Relaxed structures from a DFT study of these cases:
- an O vacancy with added 2 F near the interface of Al2O3 on GaN(0001)
- an O vacancy near the interface of Al2O3 on GaN(0001)

They can include metastable forms and reference structures, such as a clean host or a free molecule. Learned potentials proposed many of the starting structures, and made any amorphous part.

A periodic cell (Al52F2Ga75H4N75O78), relaxed in r2SCAN:
286
Lattice="11.4785 0 0 -0.4415 11.47 0 -0.3313 -0.3754 23.6772" pbc="T T T"
N 7.862 5.502 0.037
N 0.795 10.097 0.035
N 8.74 2.462 0.112
N 2.526 4.011 0.087
N 10.956 4.791 0.123
N 6.539 0.178 0.234
N 0.336 1.694 0.191
N 4.752 6.27 0.162
N 1.685 7.067 0.25
N 6.963 8.56 0.151
N 3.906 9.371 0.189
N 10.046 7.839 0.289
N 9.155 10.896 0.284
Ga 5.16 1.491 0.677
Ga 2.159 2.199 0.706
Ga 7.355 3.743 0.679
Ga 2.546 10.633 0.747
Ga 10.474 3.014 0.771
Ga 4.315 4.474 0.752
Ga 1.224 5.248 0.805
Ga 9.576 6.01 0.802
Ga 6.556 6.755 0.773
Ga 3.484 7.577 0.816
Ga 0.344 8.364 0.83
Ga 5.67 9.834 0.83
Ga 10.965 11.344 0.799
Ga 8.299 0.738 0.854
Ga 8.685 9.089 0.885
N 5.183 1.449 2.666
N 2.109 2.205 2.674
N 10.497 2.976 2.721
N 7.392 3.734 2.68
N 4.306 4.494 2.714
N 1.224 5.266 2.745
N 6.528 6.791 2.732
N 2.539 10.627 2.709
N 10.949 11.38 2.74
N 8.284 0.697 2.78
N 9.606 6.019 2.751
N 3.436 7.566 2.752
N 0.35 8.335 2.764
N 8.719 9.096 2.807
N 5.647 9.86 2.765
Ga 3.43 0.941 3.345
Ga 5.636 3.22 3.342
Ga 6.503 0.191 3.372
Ga 0.35 1.702 3.36
Ga 8.721 2.488 3.377
Ga 2.548 3.979 3.362
Ga 10.935 4.753 3.385
Ga 7.836 5.503 3.368
Ga 4.76 6.276 3.36
Ga 1.67 7.048 3.39
Ga 10.054 7.806 3.388
Ga 6.953 8.571 3.41
Ga 3.867 9.361 3.372
Ga 0.792 10.117 3.398
Ga 9.173 10.888 3.402
N 6.509 0.186 5.32
N 3.42 0.939 5.302
N 0.341 1.695 5.317
N 8.729 2.469 5.334
N 5.635 3.224 5.305
N 2.539 3.98 5.32
N 10.928 4.748 5.336
N 7.839 5.517 5.322
N 4.753 6.288 5.313
N 1.655 7.04 5.335
N 10.051 7.806 5.335
N 3.863 9.358 5.323
N 0.775 10.108 5.338
N 9.172 10.881 5.349
N 6.96 8.585 5.353
Ga 4.309 4.502 5.94
Ga 3.424 7.566 5.946
Ga 11.38 -0.084 5.988
Ga 8.275 0.679 5.974
Ga 5.178 1.447 5.962
Ga 2.099 2.198 5.978
Ga 10.499 2.963 5.978
Ga 7.397 3.738 5.965
Ga 1.214 5.252 5.973
Ga 9.602 6.026 5.973
Ga 6.519 6.795 5.963
Ga 0.332 8.322 5.976
Ga 8.739 9.089 5.982
Ga 5.633 9.874 5.963
Ga 2.536 10.632 5.968
N -0.092 -0.098 7.937
N 8.272 0.664 7.931
N 5.163 1.448 7.913
N 2.091 2.192 7.94
N 10.503 2.948 7.938
N 7.399 3.737 7.919
N 4.308 4.517 7.891
N 1.199 5.237 7.932
N 9.595 6.022 7.925
N 6.521 6.812 7.911
N 3.408 7.574 7.89
N 0.329 8.314 7.919
N 8.757 9.083 7.931
N 5.636 9.889 7.909
N 2.522 10.632 7.91
Ga 8.727 2.446 8.544
Ga 5.62 3.228 8.525
Ga 2.559 3.975 8.539
Ga 4.744 6.316 8.512
Ga 1.643 7.037 8.53
Ga 6.972 8.614 8.526
Ga 3.859 9.371 8.512
Ga 6.492 0.205 8.592
Ga 3.412 0.918 8.604
Ga 0.335 1.663 8.615
Ga 10.891 4.743 8.577
Ga 7.831 5.531 8.568
Ga 10.066 7.789 8.609
Ga 0.779 10.082 8.601
Ga 9.182 10.874 8.581
N 3.874 9.393 10.431
N 8.729 2.442 10.483
N 5.613 3.248 10.465
N 2.594 3.966 10.501
N 7.797 5.534 10.534
N 4.726 6.369 10.455
N 1.637 6.973 10.473
N 6.989 8.655 10.46
N 0.781 10.032 10.54
N 9.196 10.882 10.527
N 6.452 0.26 10.571
N 3.381 0.902 10.564
N 0.325 1.63 10.606
N 10.855 4.731 10.556
N 10.083 7.757 10.563
Ga 7.392 3.715 11.04
Ga 1.204 5.196 10.994
Ga 3.36 7.646 11.026
Ga 10.468 2.92 11.132
Ga 4.361 4.579 11.067
Ga 6.489 6.868 11.091
Ga 8.777 9.098 11.101
Ga 5.627 9.899 11.058
Ga 8.271 0.664 11.191
Ga 5.076 1.539 11.228
Ga 2.099 2.198 11.174
Ga 9.535 6.029 11.284
Ga 0.4 8.248 11.31
Ga 2.515 10.544 11.262
Ga -0.518 11.262 11.27
F 2.26 8.629 12.348
H 8.343 0.611 12.726
O 1.135 5.043 12.84
O 7.355 3.312 12.87
O 4.911 4.814 12.87
O 6.609 7.351 12.866
O 9.041 8.981 12.94
O 5.289 9.836 12.878
O 4.626 2.119 13.048
O 1.831 2.462 13.004
F 4.051 7.24 12.972
O 10.426 2.995 13.076
O 9.027 6.099 13.148
O -0.224 10.692 13.068
O 2.606 11.014 13.127
O 0.062 7.79 13.21
Al 5.703 3.379 13.703
Al 8.174 7.65 13.683
Al 0.551 3.583 13.785
Al 8.787 2.878 13.869
Al 0.823 6.381 13.948
Al 5.381 8.281 13.9
Al 4.182 10.762 13.95
Al 10.568 9.208 14.048
Al 4.076 5.746 14.158
Al 1.141 11.191 14.282
Al 2.994 2.437 14.37
O 8.649 1.33 14.765
O -0.294 5.214 14.83
O 2.429 6.26 14.768
Al 9.334 5.71 14.931
O 6.972 8.584 14.896
O 5.534 0.416 14.954
O 4.079 3.952 14.978
O 4.245 9.313 14.988
O 0.413 0.83 15.111
O 5.116 6.787 15.12
O 9.602 7.609 15.125
O 6.569 2.98 15.245
O 8.951 3.985 15.182
O 0.746 9.683 15.231
O 9.46 10.243 15.221
O 3.048 0.863 15.274
O 1.442 3.172 15.32
Al 10.157 0.503 15.369
Al 7.009 1.145 15.563
O 7.536 5.912 15.682
Al 7.99 9.613 15.958
Al 6.532 7.287 16.197
Al 7.453 4.197 16.308
Al 4.486 0.857 16.471
Al 2.388 6.529 16.526
O 7.255 11.067 16.542
Al 0.697 1.996 16.576
Al -0.152 5.057 16.627
Al 4.069 9.147 16.698
O 10.379 1.432 16.834
Al 4.349 4.053 16.754
O 0.718 6.506 16.908
O 2.565 8.241 16.881
Al 0.978 9.164 16.889
O 9.731 5.801 16.961
Al 9.639 7.591 17.04
O 7.98 8.257 17.12
O 6.146 1.41 17.172
O 3.861 2.437 17.24
O 5.934 4.56 17.405
O 3.225 5.279 17.444
O 5.33 8.048 17.377
O 10.772 8.916 17.425
O 3.975 10.765 17.442
O 0.016 3.548 17.489
O 8.51 3.798 17.777
Al 9.592 2.449 18.003
Al 7.157 0.357 18.057
O 1.558 1.414 18.09
O 1.557 9.891 18.481
O 8.509 1.181 18.727
Al 9.068 5.343 18.696
Al 3.298 2.337 18.92
O 9.711 7.217 18.989
Al 5.068 7.686 19.095
Al 10.281 9.328 19.107
Al 1.54 0.012 19.206
Al 5.896 4.648 19.24
O 5.912 10.8 19.242
O 2.14 3.692 19.335
O -0.623 11.045 19.297
Al 0.32 3.476 19.377
O 10.72 4.96 19.441
Al 2.922 5.34 19.39
O 3.745 8.834 19.417
O 8.688 10.129 19.357
Al 4.094 10.675 19.356
O 10.575 2.202 19.495
O 4.647 6.022 19.457
O 1.673 6.662 19.468
O 3.409 0.631 19.59
Al 1.939 8.469 19.646
Al 9.864 0.513 19.677
O 4.804 3.274 19.671
O 7.551 5.21 19.713
Al -0.192 6.674 19.811
O 6.506 8.103 19.947
Al 7.118 9.696 19.868
O 0.112 8.519 20.072
O 1.583 -0.257 21.134
O 6.733 2.091 21.34
O 0.543 3.627 21.308
O 3.038 5.142 21.31
O 3.978 10.638 21.322
O 9.322 0.639 21.408
O 5.81 4.776 21.518
O 2.039 8.673 21.466
O 3.408 2.295 21.57
Al 5.236 2.938 21.555
O 8.968 3.86 21.583
O 10.784 6.323 21.551
O 7.241 9.771 21.638
Al 3.168 0.473 21.684
Al 7.611 5.138 21.657
O 8.024 6.93 21.729
O 4.827 7.656 21.739
O 10.028 9.274 21.741
Al 0.476 9.611 21.765
Al 8.346 2.14 21.902
Al 2.236 3.647 21.878
Al 10.614 4.522 21.917
Al 6.634 8.079 21.894
Al 4.479 5.904 21.975
Al 3.664 9.019 22.013
Al 9.633 7.534 22.141
Al 8.765 10.488 22.144
H -0.014 1.299 22.847
H 6.244 -0.225 22.89
H 1.35 6.714 22.906
N 5.263 2.871 23.65
N 3.093 0.516 23.655

A periodic cell (Al52F2Ga75H4N75O78), relaxed in r2SCAN:
286
Lattice="11.4785 0 0 -0.4415 11.47 0 -0.3313 -0.3754 23.6772" pbc="T T T"
N 7.86 5.501 0.036
N 0.791 10.094 0.032
N 8.739 2.462 0.107
N 2.524 4.009 0.091
N 10.953 4.793 0.123
N 6.962 8.556 0.148
N 6.54 0.176 0.228
N 0.337 1.692 0.186
N 4.749 6.268 0.162
N 1.686 7.066 0.247
N 3.905 9.371 0.189
N 10.044 7.835 0.286
N 9.152 10.889 0.283
Ga 5.161 1.488 0.673
Ga 2.159 2.196 0.706
Ga 7.355 3.741 0.673
Ga 2.544 10.631 0.743
Ga 8.301 0.736 0.848
Ga 10.476 3.013 0.763
Ga 4.315 4.473 0.752
Ga 1.223 5.249 0.804
Ga 9.575 6.008 0.801
Ga 6.554 6.753 0.77
Ga 3.484 7.576 0.814
Ga 0.343 8.36 0.826
Ga 5.671 9.831 0.824
Ga 10.965 11.341 0.792
Ga 8.684 9.084 0.882
N 5.193 1.445 2.661
N 2.121 2.204 2.673
N 10.511 2.974 2.715
N 7.403 3.731 2.671
N 4.316 4.492 2.713
N 1.236 5.266 2.744
N 9.619 6.016 2.749
N 6.536 6.787 2.729
N 2.548 10.624 2.706
N 10.962 11.376 2.732
N 8.296 0.694 2.774
N 3.445 7.563 2.752
N 0.363 8.331 2.762
N 8.73 9.091 2.803
N 5.656 9.856 2.76
Ga 3.441 0.937 3.341
Ga 5.648 3.217 3.333
Ga 6.515 0.187 3.362
Ga 0.363 1.698 3.354
Ga 8.736 2.487 3.364
Ga 2.558 3.978 3.36
Ga 10.95 4.75 3.383
Ga 7.847 5.5 3.358
Ga 4.77 6.274 3.359
Ga 1.682 7.046 3.394
Ga 10.068 7.803 3.384
Ga 6.965 8.567 3.4
Ga 3.876 9.357 3.368
Ga 0.804 10.114 3.396
Ga 9.189 10.884 3.389
N 6.532 0.179 5.31
N 3.439 0.934 5.3
N 0.366 1.689 5.31
N 8.757 2.469 5.319
N 5.657 3.222 5.294
N 2.558 3.981 5.318
N 10.959 4.746 5.335
N 7.862 5.512 5.31
N 4.772 6.286 5.313
N 1.679 7.04 5.342
N 10.078 7.803 5.331
N 6.981 8.58 5.341
N 3.878 9.351 5.32
N 0.799 10.103 5.339
N 9.205 10.875 5.335
Ga 8.308 0.675 5.943
Ga 5.202 1.445 5.947
Ga 7.421 3.733 5.949
Ga 4.33 4.496 5.933
Ga 5.649 9.863 5.946
Ga -0.069 -0.086 5.987
Ga 2.121 2.2 5.973
Ga 10.529 2.958 5.969
Ga 1.242 5.254 5.986
Ga 9.626 6.02 5.959
Ga 6.544 6.789 5.95
Ga 3.448 7.562 5.957
Ga 0.357 8.32 5.981
Ga 8.762 9.086 5.964
Ga 2.559 10.627 5.97
N -0.046 -0.098 7.944
N 8.323 0.657 7.888
N 5.198 1.442 7.895
N 2.123 2.199 7.934
N 10.55 2.942 7.926
N 7.437 3.729 7.899
N 4.336 4.506 7.88
N 9.629 6.015 7.907
N 6.559 6.802 7.896
N 3.447 7.566 7.912
N 0.361 8.313 7.932
N 8.787 9.082 7.912
N 5.654 9.869 7.888
N 2.553 10.627 7.919
N 1.241 5.25 7.954
Ga 6.547 0.187 8.524
Ga 8.77 2.435 8.512
Ga 5.655 3.227 8.512
Ga 7.867 5.52 8.549
Ga 4.791 6.289 8.505
Ga 7 8.609 8.503
Ga 3.888 9.367 8.53
Ga 3.442 0.929 8.583
Ga 0.382 1.665 8.628
Ga 2.596 3.973 8.564
Ga 10.927 4.74 8.568
Ga 1.681 7.049 8.56
Ga 10.084 7.781 8.58
Ga 0.813 10.079 8.613
Ga 9.221 10.87 8.562
N 8.788 2.425 10.44
N 5.664 3.241 10.441
N 4.81 6.319 10.444
N 7.019 8.655 10.431
N 6.546 0.22 10.459
N 3.426 0.928 10.545
N 2.636 3.968 10.521
N 10.897 4.734 10.527
N 7.841 5.521 10.516
N 1.689 7.034 10.537
N 10.087 7.745 10.536
N 3.88 9.377 10.47
N 9.255 10.872 10.504
N 0.391 1.633 10.637
N 0.83 10.019 10.582
Ga 7.448 3.694 11.002
Ga 1.26 5.213 11.034
Ga 3.478 7.567 11.007
Ga 5.208 1.472 11.101
Ga 10.509 2.924 11.114
Ga 6.546 6.865 11.065
Ga 8.796 9.105 11.079
Ga 5.67 9.911 11.058
Ga 8.323 0.653 11.161
Ga 2.158 2.224 11.235
Ga 4.414 4.56 11.163
Ga 2.564 10.614 11.218
Ga 9.566 6.007 11.27
Ga 0.348 8.241 11.253
Ga -0.486 11.272 11.29
F 3.149 5.801 12.538
H 8.397 0.572 12.694
O 7.51 3.217 12.812
O 0.832 5.043 12.817
O 6.544 7.429 12.816
F 3.828 8.016 12.834
O 5.046 1.671 12.941
O 9.064 8.971 12.917
O 5.43 10.065 12.878
O 5.115 4.573 12.955
O 1.902 2.563 13.097
O 10.441 2.925 13.074
O 9.005 6.138 13.121
O -0.245 10.734 13.095
O 2.58 10.905 13.103
O 0.22 7.888 13.17
Al 5.885 3.107 13.577
Al 8.119 7.682 13.65
Al 0.463 3.61 13.8
Al 5.299 8.433 13.827
Al 8.846 2.836 13.889
Al 0.804 6.389 13.941
Al 4.251 11.022 13.861
Al 4 5.579 14.086
Al 10.559 9.222 14.059
Al 1.139 11.182 14.299
Al 2.739 2.531 14.679
O 8.648 1.318 14.802
O 2.346 6.224 14.825
O -0.343 5.277 14.878
Al 9.301 5.738 14.905
O 5 6.823 14.918
O 6.928 8.607 14.864
O 4.254 9.488 14.943
O 3.876 3.928 15.035
O 5.54 0.461 15.098
O 9.607 7.622 15.104
O 0.392 0.801 15.186
O 6.565 2.963 15.23
O 8.945 4 15.166
O 0.702 9.685 15.239
O 9.409 10.223 15.223
O 3.027 0.87 15.255
Al 10.128 0.465 15.412
O 1.225 3.193 15.418
O 7.476 5.92 15.608
Al 7.024 1.168 15.654
Al 7.923 9.622 15.97
Al 6.418 7.268 16.07
Al 7.428 4.213 16.276
Al 4.489 0.864 16.521
Al 2.322 6.524 16.556
Al 4.02 9.182 16.619
O 7.253 11.094 16.605
Al 0.559 1.961 16.67
Al -0.225 5.051 16.662
Al 4.305 4.067 16.769
O 2.518 8.257 16.839
O 10.298 1.376 16.902
Al 0.947 9.19 16.904
O 9.656 5.825 16.973
Al 9.592 7.615 17.028
O 0.68 6.447 17.057
O 7.929 8.25 17.093
O 3.805 2.44 17.239
O 6.14 1.463 17.261
O 5.254 8.017 17.291
O 5.902 4.579 17.373
O 10.744 8.924 17.43
O -0.126 3.524 17.539
O 3.203 5.295 17.473
O 3.945 10.766 17.459
O 8.463 3.806 17.767
Al 7.14 0.384 18.124
O 1.506 1.413 18.119
Al 9.56 2.475 18.051
O 1.543 9.896 18.492
Al 9.028 5.366 18.697
O 8.476 1.217 18.803
Al 3.271 2.345 18.941
O 9.686 7.247 19.006
Al 5.049 7.684 19.031
Al 10.249 9.309 19.121
Al 1.514 0.007 19.23
Al 5.876 4.655 19.219
O 2.104 3.698 19.33
O 5.883 10.793 19.261
O -0.645 11.03 19.32
Al 0.282 3.484 19.414
Al 2.908 5.343 19.399
O 3.731 8.821 19.412
O 8.661 10.135 19.351
Al 4.066 10.664 19.354
O 10.556 2.197 19.543
O 10.675 4.97 19.46
O 4.639 6.027 19.456
O 1.671 6.663 19.51
O 3.386 0.634 19.591
Al 9.847 0.507 19.694
O 4.78 3.286 19.658
O 7.522 5.212 19.713
Al 1.93 8.466 19.656
Al -0.203 6.68 19.801
O 6.475 8.093 19.914
Al 7.095 9.682 19.859
O 0.105 8.521 20.075
O 1.568 -0.253 21.146
O 6.72 2.094 21.338
O 0.532 3.642 21.321
O 3.036 5.134 21.314
O 3.96 10.636 21.318
O 9.306 0.628 21.425
O 5.797 4.772 21.527
O 2.03 8.679 21.474
O 3.396 2.298 21.562
Al 5.226 2.944 21.555
O 8.955 3.863 21.584
O 10.779 6.331 21.553
O 7.228 9.753 21.629
Al 3.158 0.473 21.683
Al 7.596 5.134 21.656
O 8.011 6.926 21.72
O 4.82 7.655 21.749
O 10.014 9.27 21.735
Al 0.464 9.607 21.763
Al 8.337 2.137 21.895
Al 2.227 3.649 21.887
Al 10.598 4.536 21.919
Al 6.619 8.069 21.885
Al 4.472 5.905 21.974
Al 3.657 9.017 22.012
Al 9.621 7.532 22.137
Al 8.748 10.476 22.144
H -0.011 1.295 22.842
H 6.244 -0.228 22.884
H 1.35 6.714 22.904
N 5.259 2.869 23.649
N 3.092 0.516 23.654

A periodic cell (Al52F2Ga75H4N75O78), relaxed in r2SCAN:
286
Lattice="11.4785 0 0 -0.4415 11.47 0 -0.3313 -0.3754 23.6772" pbc="T T T"
N 7.859 5.5 0.039
N 0.794 10.094 0.035
N 8.738 2.462 0.111
N 2.522 4.008 0.088
N 10.953 4.79 0.129
N 6.538 0.175 0.235
N 0.336 1.692 0.193
N 4.749 6.268 0.168
N 6.961 8.557 0.153
N 3.906 9.37 0.194
N 1.684 7.065 0.251
N 10.044 7.837 0.284
N 9.154 10.893 0.281
Ga 5.159 1.489 0.679
Ga 2.158 2.197 0.709
Ga 7.351 3.741 0.679
Ga 2.544 10.631 0.749
Ga 10.472 3.012 0.772
Ga 4.313 4.471 0.754
Ga 1.224 5.247 0.808
Ga 9.573 6.009 0.803
Ga 6.554 6.753 0.776
Ga 3.482 7.576 0.821
Ga 0.341 8.361 0.83
Ga 5.669 9.831 0.833
Ga 10.965 11.341 0.798
Ga 8.299 0.736 0.852
Ga 8.684 9.087 0.884
N 5.184 1.445 2.669
N 2.111 2.203 2.678
N 10.499 2.974 2.723
N 7.393 3.731 2.679
N 4.306 4.493 2.717
N 1.226 5.266 2.748
N 6.528 6.789 2.736
N 2.539 10.624 2.713
N 10.951 11.376 2.74
N 8.285 0.694 2.779
N 9.608 6.017 2.753
N 3.436 7.565 2.758
N 0.352 8.332 2.766
N 8.72 9.093 2.807
N 5.647 9.857 2.769
Ga 3.431 0.938 3.349
Ga 5.638 3.217 3.34
Ga 6.505 0.188 3.373
Ga 0.352 1.699 3.361
Ga 8.722 2.486 3.375
Ga 2.548 3.978 3.365
Ga 10.938 4.752 3.387
Ga 7.837 5.5 3.366
Ga 4.76 6.274 3.365
Ga 1.671 7.047 3.397
Ga 10.056 7.805 3.39
Ga 6.954 8.569 3.411
Ga 3.868 9.358 3.379
Ga 0.793 10.113 3.402
Ga 9.176 10.886 3.4
N 6.513 0.181 5.322
N 3.423 0.934 5.309
N 0.346 1.69 5.317
N 8.733 2.467 5.332
N 5.64 3.222 5.301
N 2.54 3.981 5.323
N 10.938 4.747 5.339
N 7.843 5.513 5.319
N 4.755 6.288 5.32
N 1.661 7.04 5.345
N 10.057 7.804 5.338
N 3.864 9.353 5.332
N 0.781 10.102 5.345
N 9.178 10.879 5.347
N 6.961 8.585 5.354
Ga 4.314 4.497 5.938
Ga 11.386 -0.088 5.99
Ga 8.281 0.677 5.969
Ga 5.185 1.447 5.96
Ga 2.103 2.199 5.978
Ga 10.504 2.959 5.975
Ga 7.4 3.734 5.965
Ga 1.222 5.255 5.987
Ga 9.606 6.02 5.968
Ga 6.527 6.792 5.961
Ga 3.428 7.563 5.962
Ga 0.338 8.318 5.985
Ga 8.741 9.088 5.978
Ga 5.632 9.87 5.969
Ga 2.54 10.627 5.977
N -0.081 -0.105 7.943
N 8.281 0.659 7.923
N 5.173 1.45 7.91
N 2.096 2.195 7.939
N 10.513 2.943 7.93
N 7.405 3.732 7.918
N 4.316 4.509 7.883
N 9.601 6.014 7.917
N 6.537 6.809 7.907
N 3.419 7.567 7.916
N 0.335 8.308 7.936
N 8.757 9.083 7.926
N 5.628 9.886 7.918
N 2.527 10.625 7.928
N 1.213 5.25 7.952
Ga 8.737 2.441 8.538
Ga 5.624 3.231 8.538
Ga 4.768 6.294 8.505
Ga 6.971 8.615 8.526
Ga 3.862 9.365 8.54
Ga 6.503 0.205 8.586
Ga 3.423 0.925 8.585
Ga 0.342 1.661 8.613
Ga 2.572 3.978 8.555
Ga 10.901 4.739 8.575
Ga 7.84 5.521 8.568
Ga 1.655 7.044 8.567
Ga 10.056 7.78 8.588
Ga 0.782 10.075 8.611
Ga 9.188 10.871 8.578
N 4.784 6.336 10.437
N 6.467 0.262 10.55
N 3.398 0.914 10.55
N 8.746 2.432 10.47
N 5.622 3.251 10.472
N 2.614 3.969 10.501
N 10.87 4.729 10.534
N 7.81 5.521 10.536
N 1.663 7.021 10.549
N 10.056 7.744 10.543
N 6.981 8.669 10.455
N 3.85 9.37 10.485
N 9.211 10.874 10.52
N 0.337 1.62 10.604
N 0.795 10.009 10.576
Ga 7.404 3.699 11.046
Ga 1.234 5.194 11.047
Ga 3.449 7.566 11.003
Ga 2.108 2.212 11.146
Ga 10.479 2.919 11.126
Ga 6.515 6.864 11.089
Ga 8.764 9.103 11.097
Ga 5.627 9.92 11.097
Ga 8.283 0.66 11.195
Ga 5.107 1.539 11.209
Ga 4.39 4.591 11.178
Ga 2.529 10.598 11.206
Ga 9.543 6.003 11.279
Ga 0.32 8.229 11.261
Ga -0.52 11.262 11.289
F 3.096 5.694 12.529
H 8.376 0.552 12.724
O 7.428 3.178 12.848
O 0.815 4.968 12.833
O 6.561 7.444 12.832
O 5.242 4.816 12.914
F 3.863 7.89 12.866
O 9.064 8.959 12.928
O 5.352 10.036 12.916
O 4.655 2.09 13.037
O 1.862 2.44 12.984
O 10.435 2.893 13.085
O 9.012 6.127 13.136
O -0.255 10.697 13.085
O 2.556 10.825 13.089
O 0.217 7.84 13.168
Al 5.803 3.322 13.682
Al 8.13 7.67 13.669
Al 0.541 3.479 13.775
Al 8.823 2.841 13.891
Al 0.808 6.334 13.939
Al 5.325 8.409 13.858
Al 4.147 10.887 13.978
Al 4.03 5.663 14.057
Al 10.561 9.189 14.07
Al 1.125 11.135 14.28
Al 3.011 2.413 14.358
O 8.67 1.319 14.803
O 2.374 6.233 14.808
O 4.036 3.936 14.932
O -0.322 5.289 14.924
Al 9.332 5.735 14.915
O 6.944 8.612 14.878
O 5.571 0.48 14.988
O 5.026 6.844 14.968
O 4.249 9.425 15.006
O 9.611 7.633 15.113
O 0.436 0.783 15.156
O 3.12 0.77 15.164
O 8.948 4.008 15.16
O 0.705 9.638 15.233
O 9.435 10.236 15.226
O 6.59 2.982 15.26
O 1.444 3.111 15.302
Al 10.171 0.481 15.396
Al 7.042 1.165 15.612
O 7.498 5.933 15.625
Al 7.954 9.625 15.962
Al 6.45 7.283 16.106
Al 7.452 4.225 16.289
Al 4.525 0.857 16.481
Al 2.35 6.529 16.54
Al 0.683 2.003 16.592
O 7.255 11.083 16.579
Al 4.321 4.059 16.711
Al -0.198 5.119 16.696
Al 4.044 9.165 16.692
O 10.379 1.447 16.845
O 2.552 8.247 16.866
Al 0.948 9.129 16.9
O 9.665 5.84 16.988
O 0.694 6.547 17.034
Al 9.596 7.626 17.045
O 7.939 8.264 17.105
O 6.156 1.436 17.219
O 3.84 2.429 17.192
O 5.289 8.017 17.332
O 5.91 4.576 17.367
O 3.206 5.272 17.439
O 10.735 8.941 17.437
O 0.021 3.57 17.484
O 3.979 10.777 17.459
O 8.498 3.811 17.768
Al 9.583 2.465 18.011
Al 7.159 0.371 18.094
O 1.568 1.412 18.086
O 1.55 9.882 18.478
O 8.512 1.201 18.749
Al 9.04 5.368 18.706
Al 3.278 2.329 18.887
O 9.692 7.251 19.021
Al 5.066 7.68 19.064
Al 10.267 9.324 19.13
Al 1.54 0.004 19.205
Al 5.879 4.644 19.204
O 2.135 3.687 19.332
O 5.91 10.804 19.262
O -0.625 11.047 19.308
Al 0.315 3.497 19.377
O 10.709 4.98 19.417
Al 2.924 5.333 19.391
O 4.645 6.019 19.445
O 3.75 8.834 19.408
O 8.681 10.144 19.367
Al 4.094 10.678 19.364
O 10.582 2.215 19.494
O 1.687 6.659 19.503
O 3.405 0.634 19.59
O 4.791 3.273 19.645
Al 9.869 0.524 19.684
O 7.526 5.208 19.709
Al 1.946 8.466 19.651
Al -0.19 6.684 19.805
O 6.494 8.099 19.933
Al 7.114 9.689 19.868
O 0.12 8.523 20.077
O 1.584 -0.258 21.136
O 6.728 2.096 21.336
O 0.539 3.646 21.305
O 3.044 5.133 21.312
O 3.977 10.638 21.325
O 9.322 0.643 21.414
Al 5.228 2.941 21.544
O 5.799 4.769 21.528
O 10.779 6.321 21.547
O 2.044 8.676 21.471
O 3.409 2.296 21.575
O 8.964 3.864 21.58
O 7.239 9.761 21.638
Al 3.167 0.475 21.684
Al 7.597 5.133 21.656
O 8.015 6.923 21.726
O 4.825 7.652 21.745
O 10.025 9.272 21.734
Al 0.479 9.608 21.764
Al 8.341 2.142 21.901
Al 2.234 3.645 21.879
Al 10.609 4.527 21.927
Al 6.627 8.073 21.892
Al 4.476 5.902 21.982
Al 3.667 9.019 22.019
Al 9.627 7.531 22.134
Al 8.762 10.486 22.14
H -0.016 1.296 22.849
H 6.241 -0.23 22.891
H 1.352 6.713 22.908
N 3.092 0.514 23.658
N 5.261 2.868 23.654
